Relaxed structures: Fr2BeSe2

In Fr2BeSe2, one Be atom in 6 was replaced by Al or Cu. All runs used one cell of 30 atoms, in which the atoms and the lattice relaxed.

Fr2BeSe2 (Ibam), relaxed in r2SCAN:
{"group": "Ibam", "cell": {"a": 7.583, "b": 14.576, "c": 6.327}, "sites": [["Be", "4a", 0, 0, 0.25], ["Fr", "8j", 0.173, 0.3511, 0], ["Se", "8j", 0.154, 0.0845, 0]]}

Fr2BeSe2 (Ibam), relaxed in PBEsol:
{"group": "Ibam", "cell": {"a": 7.436, "b": 14.318, "c": 6.258}, "sites": [["Be", "4a", 0, 0, 0.25], ["Fr", "8j", 0.1735, 0.3523, 0], ["Se", "8j", 0.1555, 0.0859, 0]]}

Fr2BeSe2 (Ibam), relaxed in r2SCAN+D3(BJ):
{"group": "Ibam", "cell": {"a": 7.496, "b": 14.436, "c": 6.294}, "sites": [["Be", "4a", 0, 0, 0.25], ["Fr", "8j", 0.1715, 0.3507, 0], ["Se", "8j", 0.1553, 0.0851, 0]]}

Fr2BeSe2 (started in Ibam), relaxed in HSE06:
{"group": "C2/c", "cell": {"a": 9.927, "b": 14.575, "c": 6.312, "beta": 129.48}, "sites": [["Be", "4e", 0, 0, 0.25], ["Fr", "8f", 0.1785, 0.3534, 0.6786], ["Se", "8f", 0.1511, 0.0845, 0.6511]]}

Al substituting for Be in Fr2BeSe2 (Ibam), 1 in 6, relaxed in r2SCAN:
{"group": "C2", "cell": {"a": 10.21, "b": 14.682, "c": 14.989, "beta": 96.14}, "sites": [["Al", "2a", 0, 0.9188, 0], ["Be", "2b", 0, 0.416, 0.5], ["Be", "4c", 0.1599, 0.4161, 0.331], ["Be", "4c", 0.1769, 0.9162, 0.8319], ["Fr", "4c", 0.0286, 0.5637, 0.145], ["Fr", "4c", 0.0416, 0.771, 0.6408], ["Fr", "4c", 0.1306, 0.2687, 0.6852], ["Fr", "4c", 0.1318, 0.0653, 0.2023], ["Fr", "4c", 0.1945, 0.2681, 0.9715], ["Fr", "4c", 0.2098, 0.064, 0.4843], ["Se", "4c", 0.0099, 0.8306, 0.1358], ["Se", "4c", 0.0191, 0.5003, 0.6328], ["Se", "4c", 0.1461, 0.3313, 0.1972], ["Se", "4c", 0.1614, 0.0013, 0.706], ["Se", "4c", 0.1771, 0.3317, 0.4617], ["Se", "4c", 0.1902, 0.0043, 0.9677]]}

Al substituting for Be in Fr2BeSe2 (Ibam), 1 in 6, relaxed in PBEsol:
{"group": "C2", "cell": {"a": 9.975, "b": 14.479, "c": 14.777, "beta": 97.59}, "sites": [["Al", "2a", 0, 0.9198, 0], ["Be", "2b", 0, 0.4153, 0.5], ["Be", "4c", 0.1614, 0.4154, 0.3316], ["Be", "4c", 0.1746, 0.9167, 0.8316], ["Fr", "4c", 0.0291, 0.5635, 0.1464], ["Fr", "4c", 0.0402, 0.7705, 0.6401], ["Fr", "4c", 0.13, 0.2691, 0.6856], ["Fr", "4c", 0.131, 0.0667, 0.2015], ["Fr", "4c", 0.195, 0.2697, 0.9726], ["Fr", "4c", 0.208, 0.0614, 0.4826], ["Se", "4c", 0.0137, 0.8302, 0.1386], ["Se", "4c", 0.0204, 0.5003, 0.6335], ["Se", "4c", 0.145, 0.3307, 0.1968], ["Se", "4c", 0.1567, 0.0014, 0.7028], ["Se", "4c", 0.18, 0.33, 0.4636], ["Se", "4c", 0.1936, 0.0068, 0.9665]]}

Al substituting for Be in Fr2BeSe2 (Ibam), 1 in 6, relaxed in r2SCAN+D3(BJ):
{"group": "C2", "cell": {"a": 10.012, "b": 14.578, "c": 14.841, "beta": 97.71}, "sites": [["Al", "2a", 0, 0.9192, 0], ["Be", "2b", 0, 0.4155, 0.5], ["Be", "4c", 0.1629, 0.4158, 0.3326], ["Be", "4c", 0.1741, 0.9167, 0.8303], ["Fr", "4c", 0.0261, 0.5654, 0.1444], ["Fr", "4c", 0.0354, 0.768, 0.638], ["Fr", "4c", 0.1335, 0.2681, 0.6882], ["Fr", "4c", 0.1346, 0.0674, 0.201], ["Fr", "4c", 0.1923, 0.2679, 0.9724], ["Fr", "4c", 0.2032, 0.0637, 0.4794], ["Se", "4c", 0.0147, 0.8305, 0.1377], ["Se", "4c", 0.0194, 0.5003, 0.6334], ["Se", "4c", 0.1461, 0.3316, 0.1974], ["Se", "4c", 0.1539, 0.0008, 0.7017], ["Se", "4c", 0.1814, 0.3308, 0.4646], ["Se", "4c", 0.192, 0.0058, 0.9669]]}

Cu substituting for Be in Fr2BeSe2 (Ibam), 1 in 6, spin-polarized, relaxed in r2SCAN:
{"group": "C2", "cell": {"a": 9.908, "b": 14.592, "c": 14.884, "beta": 99.84}, "sites": [["Be", "2b", 0, 0.4149, 0.5], ["Be", "4c", 0.1635, 0.4156, 0.3351], ["Be", "4c", 0.1733, 0.9175, 0.8272], ["Cu", "2a", 0, 0.919, 0], ["Fr", "4c", 0.0253, 0.566, 0.1429], ["Fr", "4c", 0.0362, 0.7654, 0.6384], ["Fr", "4c", 0.1319, 0.0646, 0.1916], ["Fr", "4c", 0.1387, 0.266, 0.6921], ["Fr", "4c", 0.198, 0.0637, 0.4728], ["Fr", "4c", 0.1991, 0.2741, 0.9735], ["Se", "4c", 0.006, 0.8278, 0.1395], ["Se", "4c", 0.0214, 0.4996, 0.6339], ["Se", "4c", 0.1408, 0.333, 0.1999], ["Se", "4c", 0.1488, 0.9996, 0.6939], ["Se", "4c", 0.1843, 0.3302, 0.4684], ["Se", "4c", 0.1883, 0.01, 0.9571]]}

Cu substituting for Be in Fr2BeSe2 (Ibam), 1 in 6, spin-polarized, relaxed in PBEsol:
{"group": "C2", "cell": {"a": 9.743, "b": 14.343, "c": 14.688, "beta": 100.38}, "sites": [["Be", "2b", 0, 0.4155, 0.5], ["Be", "4c", 0.1635, 0.4159, 0.3349], ["Be", "4c", 0.1737, 0.9172, 0.8274], ["Cu", "2a", 0, 0.9182, 0], ["Fr", "4c", 0.0262, 0.5651, 0.1433], ["Fr", "4c", 0.0366, 0.767, 0.6385], ["Fr", "4c", 0.1308, 0.0636, 0.1912], ["Fr", "4c", 0.138, 0.2676, 0.6917], ["Fr", "4c", 0.199, 0.0635, 0.4734], ["Fr", "4c", 0.2005, 0.2733, 0.9745], ["Se", "4c", 0.0076, 0.827, 0.1404], ["Se", "4c", 0.0225, 0.5013, 0.6344], ["Se", "4c", 0.1396, 0.3313, 0.1997], ["Se", "4c", 0.1485, 0.0015, 0.6937], ["Se", "4c", 0.1855, 0.3297, 0.4689], ["Se", "4c", 0.1901, 0.0093, 0.9583]]}

Cu substituting for Be in Fr2BeSe2 (Ibam), 1 in 6, spin-polarized, relaxed in r2SCAN+D3(BJ):
{"group": "C2", "cell": {"a": 9.818, "b": 14.455, "c": 14.778, "beta": 100.15}, "sites": [["Be", "2b", 0, 0.415, 0.5], ["Be", "4c", 0.1636, 0.4156, 0.335], ["Be", "4c", 0.1732, 0.9175, 0.8274], ["Cu", "2a", 0, 0.9189, 0], ["Fr", "4c", 0.0244, 0.5663, 0.1424], ["Fr", "4c", 0.0351, 0.7651, 0.6378], ["Fr", "4c", 0.1329, 0.065, 0.192], ["Fr", "4c", 0.1396, 0.2656, 0.6926], ["Fr", "4c", 0.1972, 0.0643, 0.4724], ["Fr", "4c", 0.1983, 0.2735, 0.9731], ["Se", "4c", 0.0072, 0.8272, 0.1401], ["Se", "4c", 0.0222, 0.5002, 0.6343], ["Se", "4c", 0.1401, 0.3323, 0.1995], ["Se", "4c", 0.148, 0.0002, 0.6936], ["Se", "4c", 0.1853, 0.3297, 0.4688], ["Se", "4c", 0.1895, 0.0105, 0.9578]]}

Cu substituting for Be in Fr2BeSe2 (Ibam), 1 in 6, spin-polarized, relaxed in HSE06:
{"group": "C2", "cell": {"a": 9.962, "b": 14.579, "c": 14.912, "beta": 99.21}, "sites": [["Be", "2b", 0, 0.4148, 0.5], ["Be", "4c", 0.1632, 0.4156, 0.3349], ["Be", "4c", 0.1735, 0.9176, 0.8274], ["Cu", "2a", 0, 0.9192, 0], ["Fr", "4c", 0.0283, 0.5642, 0.1449], ["Fr", "4c", 0.0401, 0.7676, 0.64], ["Fr", "4c", 0.1286, 0.0628, 0.1911], ["Fr", "4c", 0.1349, 0.2679, 0.6898], ["Fr", "4c", 0.2009, 0.2764, 0.9747], ["Fr", "4c", 0.2012, 0.0608, 0.4746], ["Se", "4c", 0.0029, 0.827, 0.1388], ["Se", "4c", 0.0196, 0.4996, 0.6327], ["Se", "4c", 0.1417, 0.3333, 0.2004], ["Se", "4c", 0.1506, 0.9993, 0.6946], ["Se", "4c", 0.182, 0.3298, 0.4671], ["Se", "4c", 0.1868, 0.0111, 0.9554]]}
